Relaxed structures: Fm-3m Pt(110) on Immm Sr2PdO3(001)

5 cells of Pt(110) on 4 of Sr2PdO3(001), with [001] along [010]; the film is strained by +1.5% and +1.1% in the plane and −1.3% along its normal. The learned potential PET-MAD placed the film on the substrate, for up to three pairs of terminations. DFT then relaxed up to 6 Å on each side of the interface, with the rest of the substrate held and the rest of the film rigid, and the same atoms of each slab alone.

The interface (O48Pd16Pt45Sr32), relaxed in r2SCAN+rVV10:
141
Lattice="0 3.9924 0 -14.0734 0 0 0 0 50.4" pbc="T T F"
O -12.312 1.996 7.158
O -8.794 1.996 7.158
O -5.276 1.996 7.158
O -1.757 1.996 7.158
Sr -10.558 3.991 7.297
Sr -7.04 3.991 7.297
Sr -3.522 3.991 7.297
Sr -0.003 3.991 7.297
O -12.321 3.991 9.114
O -8.802 3.991 9.114
O -5.284 3.991 9.114
O -1.766 3.991 9.114
Pd -12.312 1.994 9.196
Pd -8.794 1.994 9.196
Pd -5.275 1.994 9.196
Pd -1.757 1.994 9.196
Sr -10.558 3.992 11.06
Sr -7.039 3.992 11.06
Sr -3.521 3.992 11.06
Sr -0.003 3.992 11.06
O -12.313 1.995 11.245
O -8.795 1.995 11.245
O -5.276 1.995 11.245
O -1.758 1.995 11.245
O -10.555 0 13.524
O -7.037 0 13.524
O -3.518 0 13.524
O 0 0 13.524
Sr -12.314 1.996 13.694
Sr -8.796 1.996 13.694
Sr -5.277 1.996 13.694
Sr -1.759 1.996 13.694
Pd -10.555 0 15.573
Pd -7.037 0 15.573
Pd -3.518 0 15.573
Pd 0 0 15.573
O -10.555 1.996 15.573
O -7.037 1.996 15.573
O -3.518 1.996 15.573
O 0 1.996 15.573
Sr -12.314 1.996 17.452
Sr -8.796 1.996 17.452
Sr -5.277 1.996 17.452
Sr -1.759 1.996 17.452
O -10.555 0 17.622
O -7.037 0 17.622
O -3.518 0 17.622
O 0 0 17.622
O -12.314 1.996 19.913
O -8.796 1.996 19.913
O -5.277 1.996 19.913
O -1.759 1.996 19.913
Sr -10.555 0 20.083
Sr -7.037 0 20.083
Sr -3.518 0 20.083
Sr 0 0 20.083
O -12.314 0 21.962
O -8.796 0 21.962
O -5.277 0 21.962
O -1.759 0 21.962
Pd -12.314 1.996 21.962
Pd -8.796 1.996 21.962
Pd -5.277 1.996 21.962
Pd -1.759 1.996 21.962
Sr -10.555 0 23.842
Sr -7.037 0 23.842
Sr -3.518 0 23.842
Sr 0 0 23.842
O -12.314 1.996 24.012
O -8.796 1.996 24.012
O -5.277 1.996 24.012
O -1.759 1.996 24.012
O -14.043 0 26.316
O -10.528 0 26.263
O -7.064 0 26.264
O -3.545 0 26.317
Sr -8.793 1.996 26.437
Sr -12.317 1.996 26.47
Sr -5.269 1.996 26.471
Sr -1.757 1.996 26.516
Pd -10.436 0 28.287
Pd -7.156 0 28.29
Pd -13.911 0 28.371
Pd -3.674 0 28.373
O -10.6 1.996 28.369
O -6.979 1.996 28.366
O -3.444 1.996 28.418
O -0.067 1.996 28.417
Sr -12.242 1.996 30.276
Sr -8.793 1.996 30.273
Sr -5.34 1.997 30.276
Sr -1.754 1.997 30.319
O -13.965 0 30.437
O -3.619 0 30.438
O -10.51 3.99 30.354
O -7.072 3.991 30.356
Pt -13.14 0.002 32.517
Pt -10.249 0.003 32.479
Pt -7.347 0.003 32.479
Pt -4.453 0.002 32.52
Pt -1.76 0.002 32.719
Pt -11.652 1.998 33.688
Pt -8.797 1.999 33.69
Pt -5.942 1.998 33.687
Pt -3.154 1.998 33.814
Pt -0.367 1.998 33.813
Pt -12.986 0.002 35.137
Pt -10.193 0.002 35.09
Pt -7.401 0.002 35.09
Pt -4.608 0.002 35.139
Pt -1.76 0.002 35.309
Pt -11.579 1.998 36.507
Pt -8.798 1.998 36.507
Pt -6.017 1.998 36.507
Pt -3.206 1.998 36.553
Pt -0.315 1.998 36.552
Pt -13.02 0.002 37.9
Pt -10.205 0.002 37.9
Pt -7.39 0.002 37.9
Pt -4.576 0.002 37.9
Pt -1.761 0.002 37.9
Pt -11.61 2 39.245
Pt -8.795 2 39.245
Pt -5.98 2 39.245
Pt -3.166 2 39.245
Pt -0.351 2 39.245
Pt -13.015 0.005 40.598
Pt -10.2 0.005 40.598
Pt -7.386 0.005 40.598
Pt -4.571 0.005 40.598
Pt -1.756 0.005 40.598
Pt -11.604 2 42.105
Pt -8.789 2 42.105
Pt -5.975 2 42.105
Pt -3.16 2 42.105
Pt -0.345 2 42.105
Pt -13.008 0.005 43.234
Pt -10.193 0.005 43.234
Pt -7.379 0.005 43.234
Pt -4.564 0.005 43.234
Pt -1.749 0.005 43.234

The strained slab of Fm-3m Pt(110) alone (Pt45), relaxed in r2SCAN+rVV10:
45
Lattice="0 3.9924 0 -14.0734 0 0 0 0 24" pbc="T T F"
Pt -13.01 0.007 6.689
Pt -10.195 0.007 6.689
Pt -7.38 0.007 6.689
Pt -4.566 0.007 6.689
Pt -1.751 0.007 6.689
Pt -11.604 2.002 7.803
Pt -8.789 2.002 7.803
Pt -5.975 2.002 7.803
Pt -3.16 2.002 7.803
Pt -0.345 2.002 7.803
Pt -13.017 0.002 9.316
Pt -10.202 0.002 9.316
Pt -7.388 0.002 9.316
Pt -4.573 0.002 9.316
Pt -1.758 0.002 9.316
Pt -11.612 1.997 10.626
Pt -8.797 1.997 10.626
Pt -5.982 1.997 10.626
Pt -3.168 1.997 10.626
Pt -0.353 1.997 10.626
Pt -13.019 0.001 12.007
Pt -10.205 0.001 12.007
Pt -7.39 0.001 12.007
Pt -4.575 0.001 12.007
Pt -1.76 0.001 12.007
Pt -11.609 1.999 13.351
Pt -8.794 1.999 13.351
Pt -5.98 1.999 13.351
Pt -3.165 1.999 13.351
Pt -0.35 1.999 13.351
Pt -13.015 0.004 14.704
Pt -10.2 0.004 14.704
Pt -7.385 0.004 14.704
Pt -4.57 0.004 14.704
Pt -1.756 0.004 14.704
Pt -11.604 1.999 16.212
Pt -8.789 1.999 16.212
Pt -5.974 1.999 16.212
Pt -3.159 1.999 16.212
Pt -0.345 1.999 16.212
Pt -13.007 0.004 17.341
Pt -10.193 0.004 17.341
Pt -7.378 0.004 17.341
Pt -4.563 0.004 17.341
Pt -1.749 0.004 17.341
